Relaxed surfaces of Ta6Ga2AsGe9 (C2)

Miller indices refer to the conventional cell with roughly a = 14.4 Å, b = 8.6 Å, c = 9.9 Å, beta = 109.7°. A slab's termination, or an adsorbate's site, needn't be the most stable one. Unless it was free, the lattice is the bulk crystal's, which may come from another functional.

A (001) slab (4 As, 8 Ga, 36 Ge and 24 Ta atoms), relaxed in r2SCAN:
72
Lattice="8.3694 0 0 3.9519 7.3777 0 0 0 31.967" pbc="T T F"
Ge 11.454 5.938 7.41
As 3.474 0.118 7.533
Ge 4.469 3.437 7.47
Ga 1.835 3.074 7.606
Ta 5.965 1.045 7.797
Ge 7.057 3.498 7.944
Ta 8.94 5.422 7.946
Ge 8.554 0.94 8.044
Ta 5.583 5.83 8.282
Ge 4.499 1.951 9.753
Ta 3.102 4.319 9.863
Ge 9.974 6.722 9.902
Ta 1.954 1.207 10.032
Ge 8.876 3.645 10.037
Ga 7.468 6.133 10.178
Ta 7.114 1.692 10.442
Ge 5.744 4.178 10.432
Ge 4.164 6.649 10.509
Ge 3.054 2.615 12.122
Ge 9.962 5.097 12.081
Ta 4.59 0.214 12.188
Ga 8.939 1.968 12.428
Ta 7.438 4.45 12.526
Ge 5.958 6.91 12.459
Ge 7.174 0.06 12.814
Ge 5.617 2.552 12.811
Ta 4.154 4.965 12.834
Ge 3.087 1.019 14.415
Ta 10.007 3.457 14.465
Ge 8.512 5.905 14.48
Ta 0.537 0.373 14.833
As 7.44 2.822 14.799
Ga 5.991 5.269 14.792
Ta 5.676 0.862 15.144
Ge 4.235 3.323 15.134
Ge 11.068 5.794 15.172
Ge 1.648 1.774 16.833
Ge 8.564 4.295 16.795
Ta 7.088 6.719 16.823
Ta 5.994 3.64 17.134
Ga 7.473 1.145 17.175
As 4.528 6.09 17.168
Ta 2.756 4.126 17.502
Ge 9.674 6.6 17.487
Ge 4.221 1.698 17.552
Ta 8.607 2.621 19.133
Ge 1.674 0.191 19.156
Ge 7.088 5.02 19.153
Ta 11.463 6.86 19.441
Ge 6.042 1.948 19.508
Ga 4.572 4.365 19.539
Ge 2.829 2.481 19.845
Ta 8.173 7.37 19.779
Ge 9.701 4.941 19.886
Ge 8.551 0.847 21.535
Ge 7.118 3.407 21.458
Ta 5.678 5.844 21.525
Ga 6.013 0.25 21.789
Ta 4.59 2.786 21.935
Ge 3.124 5.212 21.93
Ta 9.674 3.243 22.104
Ge 8.263 5.697 22.065
Ge 2.732 0.893 22.214
Ta 7.171 1.769 23.685
Ge 5.661 4.22 23.923
Ta 9.897 5.995 24.021
Ge 4.112 6.746 24.023
Ta 6.79 6.551 24.17
As 4.831 0.931 24.434
Ga 3.001 3.772 24.361
Ge 1.436 1.621 24.497
Ge 8.255 4.022 24.557

A (10-1) slab (6 As, 12 Ga, 54 Ge and 36 Ta atoms), relaxed in r2SCAN:
108
Lattice="8.5992 0 0 0 14.4386 0 0 0 27.4138" pbc="T T F"
Ge 0.716 4.927 7.412
Ge 5.041 12.073 7.395
Ge 3.701 4.804 7.539
Ge 7.986 11.958 7.552
Ga 5.931 2.216 7.801
As 2.647 2.396 7.808
Ta 6.459 4.907 7.811
Ga 1.547 9.416 7.767
Ge 6.889 9.568 7.766
Ta 2.158 12.074 7.798
Ta 0.01 2.424 7.999
Ta 4.218 9.626 8.016
Ge 4.896 7.04 8.079
Ge 0.575 14.232 8.069
Ge 7.871 6.99 8.226
Ge 3.581 14.122 8.206
Ta 6.41 14.054 8.439
Ta 2.139 6.863 8.483
Ge 4.956 3.929 9.736
Ge 0.627 11.138 9.716
Ta 2.124 4.025 9.827
Ge 7.917 3.984 9.911
Ge 3.639 11.239 9.906
Ta 6.434 11.263 9.858
Ga 1.376 1.367 10.123
Ta 4.264 1.383 10.053
Ta 0.01 8.594 10.146
Ga 5.741 8.624 10.09
Ge 7.161 1.458 10.23
As 2.891 8.684 10.242
Ta 6.436 6.049 10.606
Ge 3.658 6.099 10.578
Ta 2.126 13.25 10.569
Ge 7.942 13.382 10.552
Ge 0.685 6.084 10.703
Ge 4.987 13.334 10.689
Ge 0.732 3.073 12.096
Ge 3.597 3.07 12.139
Ge 5.014 10.323 12.107
Ge 7.899 10.337 12.139
Ta 6.438 3.159 12.187
Ta 2.132 10.354 12.174
Ge 2.849 0.55 12.521
Ga 5.694 0.584 12.512
Ta 8.575 0.559 12.589
Ga 1.442 7.769 12.566
Ta 4.32 7.791 12.561
As 7.174 7.766 12.555
Ge 7.904 5.19 12.945
Ge 3.582 12.457 12.931
Ta 2.129 5.189 12.967
Ge 4.959 5.229 13.005
Ta 6.42 12.43 12.968
Ge 0.684 12.455 12.972
Ge 4.959 2.241 14.409
Ta 2.129 2.281 14.447
Ge 0.684 9.454 14.442
Ta 6.42 9.478 14.445
Ge 7.904 2.28 14.468
Ge 3.582 9.452 14.483
Ta 8.575 6.91 14.825
Ga 1.442 14.139 14.848
Ge 2.849 6.92 14.892
Ga 5.694 6.886 14.902
Ta 4.32 14.118 14.853
As 7.174 14.143 14.859
Ta 6.438 4.31 15.227
Ta 2.132 11.554 15.24
Ge 0.732 4.396 15.317
Ge 3.597 4.4 15.275
Ge 5.014 11.585 15.307
Ge 7.899 11.572 15.274
Ge 0.685 1.386 16.711
Ge 4.987 8.574 16.725
Ge 3.658 1.371 16.836
Ta 6.436 1.421 16.808
Ta 2.126 8.658 16.845
Ge 7.942 8.527 16.861
Ge 7.161 6.012 17.184
As 2.891 13.224 17.172
Ga 1.376 6.103 17.291
Ta 0.01 13.315 17.268
Ga 5.741 13.284 17.324
Ta 4.264 6.087 17.361
Ge 7.917 3.486 17.503
Ge 3.639 10.67 17.508
Ta 2.124 3.445 17.587
Ta 6.434 10.646 17.556
Ge 4.956 3.54 17.678
Ge 0.627 10.77 17.698
Ta 2.139 0.607 18.93
Ta 6.41 7.854 18.974
Ge 7.871 0.48 19.188
Ge 3.581 7.787 19.208
Ge 4.896 0.429 19.335
Ge 0.575 7.677 19.344
Ta 0.01 5.045 19.415
Ta 4.218 12.282 19.398
Ta 6.459 2.563 19.602
As 2.647 5.074 19.606
Ga 5.931 5.254 19.613
Ta 2.158 9.835 19.615
Ge 6.889 12.341 19.648
Ga 1.547 12.492 19.647
Ge 3.701 2.665 19.875
Ge 7.986 9.95 19.862
Ge 0.716 2.542 20.002
Ge 5.041 9.835 20.019

A (110) slab (4 As, 8 Ga, 36 Ge and 24 Ta atoms), relaxed in r2SCAN with the first 31 atoms held:
72
Lattice="8.3694 0 0 -2.8725 9.4943 0 0 0 29.454" pbc="T T F"
Ga 0.51 2.799 11.717
Ge 6.347 0.707 12.29
Ta 2.368 4.675 12.313
Ge 4.896 5.42 12.251
Ta 0.903 9.424 12.308
Ta 0.526 0.169 12.869
Ta -0.941 4.945 12.909
Ge 2.276 2.105 13.515
Ta 4.857 2.81 13.485
Ge 0.857 6.836 13.494
Ta 3.439 7.552 13.507
Ge 7.428 2.338 14.097
As 6.002 7.083 14.077
Ge 4.891 0.202 14.729
Ge 0.875 4.186 14.69
Ge 3.448 4.926 14.748
Ge -0.529 8.974 14.706
Ga 5.951 4.455 15.335
Ga 4.537 9.258 15.309
Ta 0.878 1.633 15.943
Ge 3.423 2.414 15.915
Ta -0.589 6.382 15.933
Ge 1.965 7.123 15.883
Ta 5.945 1.868 16.535
Ta 4.525 6.658 16.499
Ge -0.65 3.797 17.119
Ta 1.928 4.515 17.113
Ge -2.071 8.555 17.146
Ta 0.514 9.258 17.135
Ge 4.499 4.037 17.723
As 3.076 8.794 17.706
Ge 6.58 0.842 7.435
Ge 0.742 1.493 7.51
Ga 3.395 1.129 8.131
Ga 1.841 6.084 8.191
Ge -1.882 8.295 8.525
Ge -0.502 3.702 8.611
Ge 4.019 5.16 8.748
Ta 5.371 2.941 8.776
Ta 3.921 7.919 8.768
Ta 2.032 3.256 9.249
Ta 0.563 8.06 9.434
Ge 5.268 0.404 9.812
Ta 6.311 5.849 9.942
Ta 7.84 1.047 9.961
As 2.015 0.663 10.435
Ge 0.535 5.356 10.386
Ge 3.853 2.658 11.042
Ge 6.426 3.268 11.106
Ge 2.424 7.214 11.06
Ge 4.981 7.965 11.112
Ga -0.893 7.489 11.7
Ge 7.778 1.147 18.303
Ge 6.281 5.875 18.314
Ge 0.465 6.655 18.347
Ge 1.986 1.885 18.377
Ga 4.467 1.43 19.077
Ga 2.989 6.157 19.071
Ta 4.854 8.053 19.448
Ta 6.376 3.249 19.465
Ge 0.531 4.155 19.624
Ge -1.07 8.779 19.976
Ta 3.071 3.597 20.149
Ta 1.549 8.323 20.068
Ta 0.341 1.629 20.647
Ta -0.928 6.14 20.646
Ge 6.361 0.492 20.833
Ge 4.88 5.544 20.751
Ge 2.987 1.131 21.305
As 1.605 6.019 21.393
Ge 5.071 3.256 21.918
Ge -0.798 3.703 21.992

A (100) slab (4 As, 8 Ga, 36 Ge and 24 Ta atoms), relaxed in r2SCAN with the first 24 atoms held:
72
Lattice="8.5992 0 0 0 9.9193 0 0 0 26.212" pbc="T T F"
Ge 3.602 1.347 11.937
Ta 6.433 1.34 11.928
Ge 7.895 3.825 11.935
Ta 2.135 8.779 11.93
Ge 0.674 1.293 11.988
Ta 2.125 3.809 11.956
Ge 4.978 3.779 11.973
Ge 0.698 6.272 11.989
Ge 3.582 6.335 11.979
Ta 6.426 6.289 11.958
Ge 4.992 8.745 12.003
Ge 7.886 8.815 11.98
Ga 1.392 0.117 14.209
Ge 7.165 0.138 14.216
Ta 4.273 0.159 14.22
Ta 0.019 2.639 14.22
As 2.888 2.618 14.217
Ga 5.733 2.596 14.21
Ga 1.434 5.124 14.226
Ta 4.318 5.082 14.216
As 7.187 5.103 14.22
Ge 2.866 7.582 14.22
Ga 5.691 7.603 14.227
Ta 8.573 7.562 14.217
As 6.335 3.982 6.847
Ga 1.164 0.532 6.993
Ga 5.566 1.647 6.97
As 3.007 7.337 7.148
Ga 6.536 6.787 7.246
Ge 2.586 2.737 7.275
Ga 0.819 5.112 7.292
Ge 7.245 9.735 7.374
Ta 3.639 0.007 7.592
Ta 8.356 2.678 7.637
Ta 4.217 5.108 7.644
Ta 0.459 7.715 7.552
Ge 4.935 1.4 9.571
Ge 7.901 6.343 9.616
Ge 7.831 1.299 9.676
Ta 2.118 1.4 9.699
Ge 3.532 3.766 9.683
Ge 0.695 3.933 9.684
Ta 6.396 3.854 9.676
Ta 2.174 6.358 9.675
Ge 5.08 6.418 9.655
Ge 0.737 8.902 9.75
Ge 3.66 8.74 9.797
Ta 6.449 8.834 9.796
Ta 2.084 1.467 16.419
Ta 2.101 6.386 16.438
Ge 0.592 8.929 16.449
Ge 4.923 1.488 16.455
Ge 3.599 3.918 16.507
Ta 6.394 3.942 16.544
Ge 0.613 3.962 16.455
Ge 4.918 6.456 16.473
Ge 3.543 8.802 16.473
Ta 6.367 8.902 16.542
Ge 7.911 1.433 16.568
Ge 7.963 6.419 16.559
Ta 2.055 8.894 18.548
Ta 6.318 1.137 18.566
Ta 2.041 3.721 18.556
Ta 6.43 6.263 18.573
Ge 3.529 1.456 18.808
Ge 0.87 1.279 18.926
Ge 4.022 5.32 18.904
Ge 0.936 6.522 18.86
Ge 4.639 8.833 18.95
Ge 8.245 4.34 19.149
Ge 7.12 8.701 19.276
Ge 5.964 3.622 19.391
